Relaxed structures from a DFT study of these cases:
- a 2-atom Mo cluster on bare α-Al2O3(0001)
- a single Mo adatom on bare α-Al2O3(0001)
- a 3-atom Mo cluster on bare α-Al2O3(0001)
- a 4-atom Mo cluster on bare α-Al2O3(0001)
- a 5-atom Mo cluster on bare α-Al2O3(0001)
- a 6-atom Mo cluster on bare α-Al2O3(0001)

They can include metastable forms and reference structures, such as a clean host or a free molecule. Learned potentials proposed many of the starting structures, and made any amorphous part.

A slab (Al56MoO84, net moment 4 μB), relaxed in r2SCAN+rVV10 with the first 35 atoms held:
141
Lattice="12.5758 0 0 -6.2879 10.891 0 0 0 25.3" pbc="T T F"
Al 0.001 0 2
Al 8.085 1.556 2
Al 3.594 3.112 2
Al -0.897 4.668 2
Al 7.187 6.224 2
Al 2.696 7.78 2
Al -1.796 9.336 2
O 11.002 0.59 2.137
O 1.299 1.069 2.137
O 3.871 1.453 2.137
O 6.511 2.146 2.137
O 9.383 2.625 2.137
O -0.621 3.009 2.137
O 2.019 3.702 2.137
O 4.892 4.181 2.137
O 7.464 4.565 2.137
O -2.472 5.258 2.137
O 0.401 5.737 2.137
O 2.972 6.121 2.137
O 5.612 6.814 2.137
O -4.091 7.293 2.137
O -1.519 7.677 2.137
O 1.121 8.369 2.137
O 3.994 8.848 2.137
O 6.565 9.233 2.137
O -3.37 9.925 2.137
O -0.498 10.404 2.137
O 2.074 10.789 2.137
Al 5.39 1.038 3.002
Al 0.899 2.593 3.002
Al 8.984 4.149 3.002
Al 4.492 5.705 3.002
Al 0.001 7.261 3.002
Al -4.49 8.817 3.002
Al 3.594 10.373 3.002
Al 2.693 0.518 3.285
Al 10.781 2.07 3.283
Al 6.285 3.63 3.281
Al 1.8 5.186 3.283
Al -2.693 6.747 3.278
Al 5.391 8.302 3.283
Al 0.899 9.854 3.282
O 4.277 0.066 4.276
O 6.787 0.558 4.278
O 9.586 0.946 4.291
O -0.214 1.621 4.282
O 2.301 2.119 4.283
O 5.103 2.49 4.281
O 7.872 3.171 4.286
O 10.386 3.674 4.283
O 0.619 4.046 4.282
O 3.386 4.729 4.284
O 5.909 5.221 4.293
O 8.692 5.592 4.279
O -1.115 6.275 4.29
O 1.401 6.782 4.285
O 4.208 7.153 4.281
O 6.968 7.848 4.271
O -3.089 8.339 4.271
O -0.288 8.708 4.276
O 2.479 9.4 4.282
O 4.985 9.905 4.274
O -4.778 10.273 4.28
Al 12.57 0 5.182
Al 8.065 1.546 5.188
Al 3.597 3.108 5.182
Al -0.878 4.653 5.181
Al 7.188 6.248 5.173
Al 2.703 7.781 5.176
Al -1.802 9.34 5.16
Al 8.982 4.139 5.52
Al 5.38 1.036 5.59
Al 0.908 2.583 5.592
Al 4.499 5.7 5.59
Al 0.008 7.263 5.58
Al -4.502 8.838 5.613
Al 3.597 10.379 5.589
O 8.297 7.184 6.425
O 6.548 9.46 6.444
O 8.37 0.116 6.479
O 11.171 0.49 6.48
O 1.118 0.971 6.484
O 3.875 1.656 6.485
O 6.68 2.026 6.473
O 9.198 2.582 6.521
O -0.6 3.224 6.473
O 2.195 3.592 6.483
O 4.717 4.081 6.484
O -2.331 5.13 6.498
O 0.199 5.648 6.499
O 2.984 6.326 6.476
O 5.804 6.689 6.467
O -1.516 7.88 6.453
O 1.295 8.255 6.475
O 3.81 8.754 6.475
O -3.178 9.807 6.467
O -0.682 10.302 6.466
O 7.549 4.741 6.555
Al -2.716 6.766 7.352
Al 2.679 0.485 7.506
Al 10.798 2.065 7.502
Al 6.275 3.619 7.511
Al 1.807 5.184 7.483
Al 5.415 8.315 7.479
Al 0.892 9.852 7.468
Al -1.811 9.345 7.733
Al 8.067 1.544 7.787
Al 3.588 3.099 7.762
Al -0.886 4.664 7.781
Al 7.184 6.283 7.781
Al 2.708 7.782 7.752
Al -6.265 10.867 7.77
Al 8.956 4.143 8.289
O 6.947 0.432 8.629
O 9.6 1.132 8.623
O -0.39 1.516 8.63
O 2.472 1.995 8.635
O 5.101 2.687 8.641
O 7.669 3.074 8.615
O -2.034 3.572 8.591
O 0.628 4.251 8.642
O 3.202 4.634 8.624
O 6.074 5.135 8.622
O 8.739 5.832 8.61
O -1.311 6.226 8.636
O 1.587 6.67 8.625
O 4.224 7.365 8.616
O 6.813 7.812 8.57
O -2.963 8.21 8.575
O -0.295 8.913 8.598
O 2.288 9.301 8.619
O 5.161 9.788 8.629
O -4.76 10.425 8.616
O -2.197 10.844 8.631
Al 5.378 1.029 8.809
Al 0.902 2.587 8.795
Al 4.497 5.709 8.786
Al 0.025 7.273 8.808
Al 3.588 10.369 8.784
Al -4.561 8.843 9.315
Mo -2.848 7.237 10.394

A slab (Al56MoO84, net moment 4 μB), relaxed in r2SCAN+rVV10 with the first 35 atoms held:
141
Lattice="12.5758 0 0 -6.2879 10.891 0 0 0 25.3" pbc="T T F"
Al 0.001 0 2
Al 8.085 1.556 2
Al 3.594 3.112 2
Al -0.897 4.668 2
Al 7.187 6.224 2
Al 2.696 7.78 2
Al -1.796 9.336 2
O 11.002 0.59 2.137
O 1.299 1.069 2.137
O 3.871 1.453 2.137
O 6.511 2.146 2.137
O 9.383 2.625 2.137
O -0.621 3.009 2.137
O 2.019 3.702 2.137
O 4.892 4.181 2.137
O 7.464 4.565 2.137
O -2.472 5.258 2.137
O 0.401 5.737 2.137
O 2.972 6.121 2.137
O 5.612 6.814 2.137
O -4.091 7.293 2.137
O -1.519 7.677 2.137
O 1.121 8.369 2.137
O 3.994 8.848 2.137
O 6.565 9.233 2.137
O -3.37 9.925 2.137
O -0.498 10.404 2.137
O 2.074 10.789 2.137
Al 5.39 1.038 3.002
Al 0.899 2.593 3.002
Al 8.984 4.149 3.002
Al 4.492 5.705 3.002
Al 0.001 7.261 3.002
Al -4.49 8.817 3.002
Al 3.594 10.373 3.002
Al 2.697 0.517 3.282
Al 10.778 2.072 3.279
Al 6.288 3.631 3.281
Al 1.8 5.189 3.282
Al -2.694 6.745 3.282
Al 5.388 8.298 3.283
Al 0.901 9.852 3.283
O 4.276 0.063 4.282
O 6.787 0.558 4.275
O 9.595 0.935 4.273
O -0.207 1.623 4.279
O 2.301 2.117 4.285
O 5.106 2.488 4.279
O 7.873 3.175 4.277
O 10.39 3.675 4.288
O 0.612 4.046 4.284
O 3.375 4.722 4.286
O 5.894 5.226 4.282
O 8.699 5.601 4.286
O -1.118 6.29 4.285
O 1.399 6.783 4.283
O 4.204 7.146 4.274
O 6.973 7.846 4.281
O -3.092 8.343 4.284
O -0.288 8.711 4.284
O 2.476 9.397 4.28
O 4.993 9.892 4.274
O -4.778 10.279 4.288
Al 8.082 1.547 5.159
Al 3.606 3.106 5.18
Al -0.894 4.683 5.175
Al 7.183 6.229 5.175
Al 2.7 7.776 5.18
Al -1.794 9.338 5.18
Al 6.277 10.887 5.171
Al 5.393 1.031 5.588
Al 0.909 2.595 5.551
Al 8.977 4.154 5.575
Al 4.488 5.706 5.586
Al 0.006 7.271 5.59
Al -4.492 8.823 5.587
Al 3.585 10.355 5.612
O 11.191 0.484 6.433
O 3.803 8.723 6.446
O 8.368 0.124 6.467
O 1.105 1.019 6.525
O 3.883 1.66 6.472
O 6.688 2.037 6.466
O 9.205 2.528 6.457
O -0.597 3.208 6.486
O 2.173 3.577 6.501
O 4.705 4.08 6.475
O 7.477 4.771 6.479
O -2.302 5.129 6.5
O 0.207 5.642 6.474
O 2.978 6.318 6.477
O 5.787 6.701 6.474
O 8.301 7.2 6.474
O -1.511 7.883 6.481
O 1.296 8.262 6.482
O 6.572 9.452 6.465
O -3.196 9.821 6.479
O -0.677 10.308 6.484
Al 10.776 2.05 7.353
Al 2.702 0.513 7.491
Al 6.291 3.626 7.469
Al 1.801 5.201 7.486
Al -2.699 6.755 7.481
Al 5.364 8.312 7.477
Al 0.934 9.856 7.502
Al 8.082 1.537 7.731
Al 3.609 3.106 7.768
Al -0.901 4.677 7.769
Al 7.177 6.236 7.753
Al 2.704 7.808 7.766
Al -1.784 9.338 7.76
Al 6.244 10.862 7.768
Al 0.912 2.579 8.51
O 6.976 0.455 8.629
O 9.642 1.107 8.576
O -0.438 1.532 8.627
O 2.492 1.994 8.622
O 5.129 2.689 8.622
O 7.699 3.064 8.601
O -2.036 3.528 8.637
O 0.615 4.244 8.609
O 3.199 4.631 8.622
O 6.071 5.111 8.618
O 8.701 5.825 8.624
O -1.3 6.194 8.636
O 1.577 6.678 8.623
O 4.214 7.354 8.627
O 6.78 7.757 8.616
O -2.92 8.237 8.622
O -0.27 8.922 8.632
O 2.335 9.333 8.61
O 5.103 9.778 8.564
O -4.788 10.478 8.622
O -2.189 10.857 8.632
Al 5.399 1.032 8.793
Al 8.963 4.168 8.758
Al 4.495 5.7 8.775
Al 0.004 7.265 8.779
Al -4.498 8.823 8.777
Al 3.607 10.296 9.3
Mo 10.349 1.682 10.425

A slab (Al56MoO84, net moment 4 μB), relaxed in r2SCAN+rVV10 with the first 35 atoms held:
141
Lattice="12.5758 0 0 -6.2879 10.891 0 0 0 25.3" pbc="T T F"
Al 0.001 0 2
Al 8.085 1.556 2
Al 3.594 3.112 2
Al -0.897 4.668 2
Al 7.187 6.224 2
Al 2.696 7.78 2
Al -1.796 9.336 2
O 11.002 0.59 2.137
O 1.299 1.069 2.137
O 3.871 1.453 2.137
O 6.511 2.146 2.137
O 9.383 2.625 2.137
O -0.621 3.009 2.137
O 2.019 3.702 2.137
O 4.892 4.181 2.137
O 7.464 4.565 2.137
O -2.472 5.258 2.137
O 0.401 5.737 2.137
O 2.972 6.121 2.137
O 5.612 6.814 2.137
O -4.091 7.293 2.137
O -1.519 7.677 2.137
O 1.121 8.369 2.137
O 3.994 8.848 2.137
O 6.565 9.233 2.137
O -3.37 9.925 2.137
O -0.498 10.404 2.137
O 2.074 10.789 2.137
Al 5.39 1.038 3.002
Al 0.899 2.593 3.002
Al 8.984 4.149 3.002
Al 4.492 5.705 3.002
Al 0.001 7.261 3.002
Al -4.49 8.817 3.002
Al 3.594 10.373 3.002
Al 2.697 0.513 3.277
Al 10.774 2.076 3.283
Al 6.293 3.63 3.285
Al 1.799 5.192 3.283
Al -2.696 6.743 3.284
Al 5.391 8.296 3.287
Al 0.9 9.855 3.285
O 4.281 0.067 4.268
O 6.796 0.559 4.285
O 9.594 0.932 4.283
O -0.216 1.617 4.277
O 2.299 2.128 4.28
O 5.113 2.491 4.274
O 7.88 3.174 4.277
O 10.401 3.669 4.295
O 0.607 4.046 4.287
O 3.365 4.72 4.299
O 5.888 5.226 4.288
O 8.699 5.593 4.277
O -1.112 6.289 4.277
O 1.404 6.784 4.283
O 4.199 7.151 4.288
O 6.967 7.842 4.284
O -3.093 8.34 4.27
O -0.282 8.715 4.275
O 2.479 9.396 4.287
O 4.986 9.89 4.276
O -4.786 10.279 4.283
Al -1.794 9.337 5.149
Al 8.09 1.562 5.184
Al 3.621 3.101 5.171
Al -0.9 4.694 5.192
Al 7.192 6.217 5.184
Al 2.693 7.78 5.187
Al 6.263 10.875 5.172
Al 0.886 2.602 5.507
Al 5.418 1.033 5.604
Al 8.985 4.145 5.593
Al 4.491 5.709 5.598
Al 0.004 7.269 5.59
Al -4.499 8.802 5.61
Al 3.58 10.367 5.595
O 3.878 1.668 6.433
O 8.296 7.17 6.447
O -3.177 9.833 6.418
O 8.361 0.103 6.491
O 11.169 0.467 6.474
O 1.112 1.017 6.471
O 6.703 2.045 6.463
O 9.207 2.527 6.486
O -0.558 3.185 6.529
O 4.687 4.074 6.482
O 7.474 4.763 6.484
O -2.287 5.137 6.483
O 0.212 5.651 6.475
O 2.976 6.323 6.494
O 5.785 6.705 6.493
O -1.515 7.884 6.455
O 1.292 8.263 6.487
O 3.812 8.755 6.495
O 6.572 9.466 6.474
O -0.698 10.303 6.481
O 2.121 3.534 6.566
Al 2.704 0.515 7.292
Al 10.767 2.056 7.506
Al 6.296 3.62 7.484
Al 1.787 5.214 7.521
Al -2.716 6.759 7.473
Al 5.423 8.3 7.511
Al 0.874 9.869 7.496
Al -1.811 9.307 7.714
Al 8.059 1.549 7.769
Al 3.627 3.091 7.785
Al -0.906 4.694 7.794
Al 7.196 6.253 7.774
Al 2.7 7.795 7.768
Al 6.288 10.867 7.768
Al 0.9 2.625 8.237
O -2.96 8.243 8.545
O 4.093 0.001 8.606
O 6.923 0.458 8.635
O 9.59 1.133 8.636
O -0.367 1.521 8.582
O 2.465 1.944 8.591
O 5.131 2.652 8.616
O 7.682 3.075 8.64
O -2.025 3.56 8.624
O 0.623 4.268 8.616
O 3.207 4.626 8.629
O 6.069 5.117 8.621
O 8.71 5.807 8.629
O -1.307 6.22 8.631
O 1.572 6.697 8.645
O 4.22 7.367 8.639
O 6.834 7.786 8.631
O -0.306 8.932 8.629
O 2.284 9.313 8.638
O -4.704 10.443 8.562
O 5.174 9.786 8.654
Al 8.978 4.148 8.777
Al 4.497 5.708 8.786
Al -0.007 7.28 8.81
Al 3.592 10.369 8.788
Al 5.419 1.059 9.177
Al -4.455 8.782 9.245
Mo 2.871 0.147 10.229

A slab (Al56MoO84, net moment 4 μB), relaxed in r2SCAN+rVV10 with the first 35 atoms held:
141
Lattice="12.5758 0 0 -6.2879 10.891 0 0 0 25.3" pbc="T T F"
Al 0.001 0 2
Al 8.085 1.556 2
Al 3.594 3.112 2
Al -0.897 4.668 2
Al 7.187 6.224 2
Al 2.696 7.78 2
Al -1.796 9.336 2
O 11.002 0.59 2.137
O 1.299 1.069 2.137
O 3.871 1.453 2.137
O 6.511 2.146 2.137
O 9.383 2.625 2.137
O -0.621 3.009 2.137
O 2.019 3.702 2.137
O 4.892 4.181 2.137
O 7.464 4.565 2.137
O -2.472 5.258 2.137
O 0.401 5.737 2.137
O 2.972 6.121 2.137
O 5.612 6.814 2.137
O -4.091 7.293 2.137
O -1.519 7.677 2.137
O 1.121 8.369 2.137
O 3.994 8.848 2.137
O 6.565 9.233 2.137
O -3.37 9.925 2.137
O -0.498 10.404 2.137
O 2.074 10.789 2.137
Al 5.39 1.038 3.002
Al 0.899 2.593 3.002
Al 8.984 4.149 3.002
Al 4.492 5.705 3.002
Al 0.001 7.261 3.002
Al -4.49 8.817 3.002
Al 3.594 10.373 3.002
Al 2.696 0.52 3.284
Al 10.782 2.07 3.281
Al 6.284 3.629 3.283
Al 1.799 5.189 3.285
Al -2.689 6.746 3.279
Al 5.387 8.301 3.285
Al 0.898 9.851 3.285
O 4.271 0.059 4.283
O 6.787 0.558 4.277
O 9.59 0.949 4.295
O -0.214 1.62 4.277
O 2.302 2.116 4.282
O 5.101 2.488 4.28
O 7.872 3.172 4.288
O 10.385 3.676 4.276
O 0.619 4.041 4.272
O 3.388 4.728 4.283
O 5.909 5.222 4.297
O 8.684 5.6 4.286
O -1.12 6.276 4.28
O 1.404 6.78 4.281
O 4.21 7.154 4.285
O 6.968 7.847 4.281
O -3.097 8.342 4.275
O -0.287 8.71 4.274
O 2.489 9.405 4.275
O 4.997 9.903 4.281
O -4.781 10.271 4.282
Al -0.002 0.01 5.18
Al 8.064 1.542 5.191
Al 3.595 3.109 5.183
Al -0.874 4.661 5.166
Al 7.179 6.246 5.184
Al 2.697 7.784 5.181
Al -1.793 9.329 5.174
Al 8.986 4.145 5.51
Al 5.382 1.027 5.59
Al 0.91 2.594 5.59
Al 4.487 5.699 5.595
Al 0.014 7.263 5.618
Al -4.495 8.833 5.573
Al 3.594 10.374 5.592
O -1.532 7.886 6.432
O 1.324 8.27 6.442
O 8.374 0.119 6.482
O 11.18 0.485 6.481
O 1.115 0.972 6.476
O 3.876 1.656 6.48
O 6.678 2.021 6.473
O 9.199 2.597 6.531
O -0.605 3.216 6.462
O 2.195 3.594 6.484
O 4.715 4.08 6.489
O -2.34 5.13 6.485
O 0.194 5.622 6.463
O 2.983 6.324 6.484
O 5.804 6.683 6.483
O 8.293 7.205 6.47
O 3.819 8.757 6.477
O 6.579 9.436 6.487
O -3.209 9.797 6.498
O -0.687 10.299 6.469
O 7.546 4.741 6.559
Al -2.686 6.768 7.377
Al 2.702 0.514 7.481
Al 10.801 2.076 7.502
Al 6.266 3.599 7.517
Al 1.779 5.217 7.507
Al 5.378 8.298 7.481
Al 0.892 9.816 7.485
Al -0.867 4.666 7.744
Al 0.002 0.006 7.76
Al 8.065 1.527 7.791
Al 3.579 3.115 7.762
Al 7.186 6.229 7.797
Al 2.661 7.771 7.768
Al -1.752 9.306 7.767
Al 8.962 4.118 8.235
O 6.948 0.422 8.635
O 9.611 1.132 8.619
O -0.389 1.528 8.634
O 2.472 1.999 8.631
O 5.091 2.675 8.638
O 7.669 3.066 8.609
O -2.021 3.586 8.582
O 0.621 4.25 8.636
O 3.187 4.637 8.635
O 6.056 5.117 8.634
O 8.758 5.8 8.617
O -1.276 6.24 8.561
O 1.527 6.689 8.611
O 4.209 7.364 8.619
O 6.794 7.754 8.633
O -2.911 8.199 8.626
O -0.245 8.859 8.572
O 2.303 9.305 8.628
O 5.175 9.784 8.627
O -4.767 10.488 8.628
O -2.195 10.832 8.626
Al -4.484 8.832 8.704
Al 5.379 1.018 8.807
Al 0.905 2.596 8.81
Al 4.48 5.707 8.791
Al 3.6 10.368 8.787
Al 0.056 7.308 9.328
Mo -2.089 6.365 10.441

A slab (Al56MoO84, net moment 4 μB), relaxed in PBEsol with the first 35 atoms held:
141
Lattice="12.5758 0 0 -6.2879 10.891 0 0 0 25.3" pbc="T T F"
Al 0.001 0 2
Al 8.085 1.556 2
Al 3.594 3.112 2
Al -0.897 4.668 2
Al 7.187 6.224 2
Al 2.696 7.78 2
Al -1.796 9.336 2
O 11.002 0.59 2.137
O 1.299 1.069 2.137
O 3.871 1.453 2.137
O 6.511 2.146 2.137
O 9.383 2.625 2.137
O -0.621 3.009 2.137
O 2.019 3.702 2.137
O 4.892 4.181 2.137
O 7.464 4.565 2.137
O -2.472 5.258 2.137
O 0.401 5.737 2.137
O 2.972 6.121 2.137
O 5.612 6.814 2.137
O -4.091 7.293 2.137
O -1.519 7.677 2.137
O 1.121 8.369 2.137
O 3.994 8.848 2.137
O 6.565 9.233 2.137
O -3.37 9.925 2.137
O -0.498 10.404 2.137
O 2.074 10.789 2.137
Al 5.39 1.038 3.002
Al 0.899 2.593 3.002
Al 8.984 4.149 3.002
Al 4.492 5.705 3.002
Al 0.001 7.261 3.002
Al -4.49 8.817 3.002
Al 3.594 10.373 3.002
Al 2.697 0.513 3.289
Al 10.774 2.076 3.295
Al 6.294 3.63 3.298
Al 1.799 5.192 3.295
Al -2.696 6.742 3.296
Al 5.391 8.295 3.299
Al 0.9 9.856 3.296
O 4.28 0.07 4.275
O 6.796 0.557 4.294
O 9.594 0.933 4.294
O -0.219 1.617 4.285
O 2.298 2.127 4.288
O 5.115 2.492 4.283
O 7.879 3.176 4.286
O 10.401 3.668 4.304
O 0.609 4.048 4.297
O 3.363 4.723 4.31
O 5.888 5.226 4.299
O 8.701 5.593 4.286
O -1.112 6.29 4.286
O 1.405 6.782 4.294
O 4.202 7.152 4.299
O 6.965 7.842 4.293
O -3.093 8.338 4.278
O -0.28 8.713 4.283
O 2.478 9.397 4.297
O 4.983 9.888 4.286
O -4.786 10.28 4.291
Al 8.089 1.563 5.199
Al 3.621 3.102 5.184
Al -0.9 4.693 5.206
Al 7.194 6.217 5.199
Al 2.694 7.78 5.202
Al -1.793 9.337 5.157
Al 6.261 10.874 5.182
Al 0.885 2.603 5.517
Al 5.419 1.032 5.621
Al 8.985 4.144 5.606
Al 4.494 5.71 5.613
Al 0.005 7.268 5.604
Al -4.499 8.8 5.623
Al 3.577 10.368 5.608
O 3.877 1.673 6.447
O -3.176 9.828 6.429
O 8.359 0.102 6.515
O 11.165 0.468 6.495
O 1.11 1.019 6.485
O 6.705 2.046 6.478
O 9.206 2.53 6.509
O -0.558 3.184 6.547
O 4.688 4.076 6.502
O 7.477 4.763 6.507
O -2.287 5.135 6.503
O 0.215 5.65 6.496
O 2.979 6.321 6.516
O 5.785 6.708 6.518
O 8.296 7.171 6.466
O -1.515 7.878 6.472
O 1.291 8.262 6.51
O 3.813 8.759 6.519
O 6.573 9.469 6.494
O -0.698 10.298 6.494
O 2.12 3.527 6.592
Al 2.707 0.515 7.298
Al 10.764 2.056 7.534
Al 6.296 3.617 7.512
Al 1.789 5.21 7.55
Al -2.715 6.755 7.496
Al 5.426 8.304 7.542
Al 0.868 9.873 7.528
Al -1.81 9.304 7.731
Al 8.048 1.547 7.801
Al 3.631 3.084 7.813
Al -0.902 4.691 7.822
Al 7.199 6.258 7.804
Al 2.7 7.795 7.796
Al 6.285 10.871 7.789
Al 0.901 2.621 8.243
O -0.371 1.52 8.614
O 2.47 1.928 8.631
O 5.134 2.657 8.647
O -2.954 8.238 8.572
O -4.697 10.455 8.579
O -2.201 10.888 8.617
O 6.91 0.458 8.67
O 9.587 1.142 8.671
O 7.672 3.072 8.678
O -2.016 3.553 8.659
O 0.627 4.266 8.652
O 3.2 4.618 8.663
O 6.078 5.114 8.656
O 8.714 5.817 8.665
O -1.313 6.214 8.664
O 1.582 6.688 8.682
O 4.223 7.379 8.674
O 6.838 7.794 8.671
O -0.309 8.94 8.663
O 2.271 9.309 8.675
O 5.184 9.786 8.69
Al 8.978 4.146 8.76
Al 4.496 5.707 8.771
Al -0.005 7.278 8.801
Al 3.59 10.368 8.771
Al 5.407 1.065 9.26
Al -4.44 8.792 9.286
Mo 2.862 0.162 10.195

A slab (Al56MoO84, net moment 4 μB), relaxed in rev-vdW-DF2 with the first 35 atoms held:
141
Lattice="12.5758 0 0 -6.2879 10.891 0 0 0 25.3" pbc="T T F"
Al 0.001 0 2
Al 8.085 1.556 2
Al 3.594 3.112 2
Al -0.897 4.668 2
Al 7.187 6.224 2
Al 2.696 7.78 2
Al -1.796 9.336 2
O 11.002 0.59 2.137
O 1.299 1.069 2.137
O 3.871 1.453 2.137
O 6.511 2.146 2.137
O 9.383 2.625 2.137
O -0.621 3.009 2.137
O 2.019 3.702 2.137
O 4.892 4.181 2.137
O 7.464 4.565 2.137
O -2.472 5.258 2.137
O 0.401 5.737 2.137
O 2.972 6.121 2.137
O 5.612 6.814 2.137
O -4.091 7.293 2.137
O -1.519 7.677 2.137
O 1.121 8.369 2.137
O 3.994 8.848 2.137
O 6.565 9.233 2.137
O -3.37 9.925 2.137
O -0.498 10.404 2.137
O 2.074 10.789 2.137
Al 5.39 1.038 3.002
Al 0.899 2.593 3.002
Al 8.984 4.149 3.002
Al 4.492 5.705 3.002
Al 0.001 7.261 3.002
Al -4.49 8.817 3.002
Al 3.594 10.373 3.002
Al 2.697 0.514 3.297
Al 10.774 2.076 3.303
Al 6.293 3.631 3.305
Al 1.799 5.191 3.303
Al -2.696 6.742 3.303
Al 5.39 8.295 3.306
Al 0.901 9.855 3.304
O 4.279 0.068 4.287
O 6.796 0.557 4.304
O 9.596 0.933 4.302
O -0.219 1.619 4.296
O 2.299 2.125 4.3
O 5.114 2.492 4.293
O 7.878 3.175 4.296
O 10.401 3.668 4.314
O 0.609 4.049 4.308
O 3.362 4.722 4.319
O 5.888 5.224 4.307
O 8.7 5.595 4.297
O -1.113 6.29 4.295
O 1.405 6.782 4.303
O 4.202 7.153 4.307
O 6.965 7.842 4.303
O -3.093 8.337 4.288
O -0.28 8.715 4.294
O 2.478 9.397 4.306
O 4.986 9.887 4.295
O -4.785 10.28 4.302
Al 8.091 1.562 5.208
Al 3.62 3.103 5.196
Al -0.901 4.694 5.216
Al 7.191 6.216 5.209
Al 2.694 7.78 5.212
Al -1.793 9.335 5.17
Al 6.264 10.876 5.194
Al 0.886 2.603 5.543
Al 5.419 1.033 5.635
Al 8.984 4.144 5.626
Al 4.492 5.71 5.631
Al 0.006 7.269 5.622
Al -4.499 8.8 5.638
Al 3.58 10.367 5.628
O 8.358 0.101 6.529
O 11.17 0.47 6.51
O 1.112 1.013 6.505
O 3.877 1.668 6.468
O 6.703 2.048 6.498
O 9.208 2.525 6.524
O 4.691 4.074 6.518
O 7.471 4.764 6.522
O -2.288 5.141 6.52
O 0.216 5.648 6.512
O 2.974 6.322 6.531
O 5.785 6.709 6.532
O 8.299 7.171 6.485
O -1.517 7.88 6.49
O 1.293 8.268 6.526
O 3.817 8.753 6.534
O 6.572 9.463 6.513
O -3.178 9.831 6.452
O -0.697 10.301 6.517
O -0.566 3.186 6.566
O 2.126 3.536 6.608
Al 2.706 0.514 7.327
Al 10.764 2.055 7.546
Al 6.296 3.619 7.528
Al -2.715 6.758 7.514
Al 0.873 9.872 7.543
Al 1.79 5.213 7.562
Al 5.422 8.299 7.556
Al 8.054 1.548 7.817
Al 3.633 3.088 7.831
Al -0.907 4.694 7.837
Al 7.195 6.253 7.821
Al 2.7 7.796 7.814
Al -1.81 9.306 7.758
Al 6.287 10.866 7.81
Al 0.901 2.623 8.331
O -0.374 1.515 8.646
O -2.955 8.24 8.603
O -4.699 10.448 8.615
O 6.917 0.458 8.694
O 9.589 1.138 8.699
O 2.473 1.934 8.661
O 5.135 2.654 8.671
O 7.679 3.074 8.703
O -2.019 3.557 8.686
O 0.623 4.276 8.681
O 3.203 4.62 8.693
O 6.074 5.115 8.685
O 8.711 5.812 8.693
O -1.31 6.216 8.694
O 1.578 6.694 8.708
O 4.22 7.371 8.703
O 6.833 7.787 8.695
O -0.307 8.935 8.692
O 2.28 9.311 8.703
O 5.18 9.785 8.718
O -2.196 10.889 8.663
Al 8.98 4.148 8.864
Al 4.496 5.705 8.873
Al -0.006 7.278 8.893
Al 3.592 10.37 8.874
Al 5.418 1.066 9.29
Al -4.449 8.782 9.314
Mo 2.867 0.145 10.268
